Relaxed structures from a DFT study of a free-standing (100) film of 6 cation layers cut from monoclinic (P21/c) ZrO2; with 1 NH3 taken up on each face per 28 Å² cell

They can include metastable forms, forms that only their symmetry keeps from distorting, and reference structures, such as a clean host or a free molecule. Many lattices were held, and may come from another functional. Learned potentials proposed many of the starting structures, and made any amorphous part.

A film (6 H, 2 N, 24 O and 12 Zr atoms), relaxed in r2SCAN+rVV10:
44
Lattice="5.2336 0 0 0 5.2913 0 0 0 31.5" pbc="T T F"
H 3.311 1.131 7
H 3.591 4.827 7.116
N 3.675 0.412 7.619
H 4.673 0.619 7.808
O 0.916 1.4 8.52
O 1.443 4.047 8.488
Zr 2.245 0.303 9.497
Zr 0.321 2.954 9.672
O 3.867 1.594 10.384
O 3.956 4.229 10.359
O 1.354 1.709 11.018
O 1.279 4.357 11.029
Zr 4.974 0.354 11.81
Zr 2.866 2.998 11.818
O 4.414 2.152 12.84
O 3.455 4.789 12.848
O 0.82 0.303 13.59
O 1.802 2.945 13.597
Zr 0.232 2.106 14.621
Zr 2.383 4.753 14.62
O 3.88 0.75 15.481
O 3.97 3.395 15.482
O 1.353 0.877 16.017
O 1.262 3.524 16.016
Zr 2.849 2.165 16.878
Zr 5.001 4.812 16.876
O 4.413 1.326 17.908
O 3.431 3.975 17.9
O 1.778 2.131 18.65
O 0.818 4.768 18.658
Zr 0.258 1.276 19.688
Zr 2.367 3.923 19.681
O 3.955 2.567 20.469
O 3.878 5.215 20.479
O 1.366 0.037 21.114
O 1.277 2.693 21.139
Zr 4.912 3.972 21.825
Zr 2.987 1.333 22.001
O 4.319 0.237 22.976
O 3.788 2.882 23.009
H 0.561 1.018 23.69
N 1.558 1.225 23.879
H 1.641 2.103 24.381
H 1.922 0.507 24.5
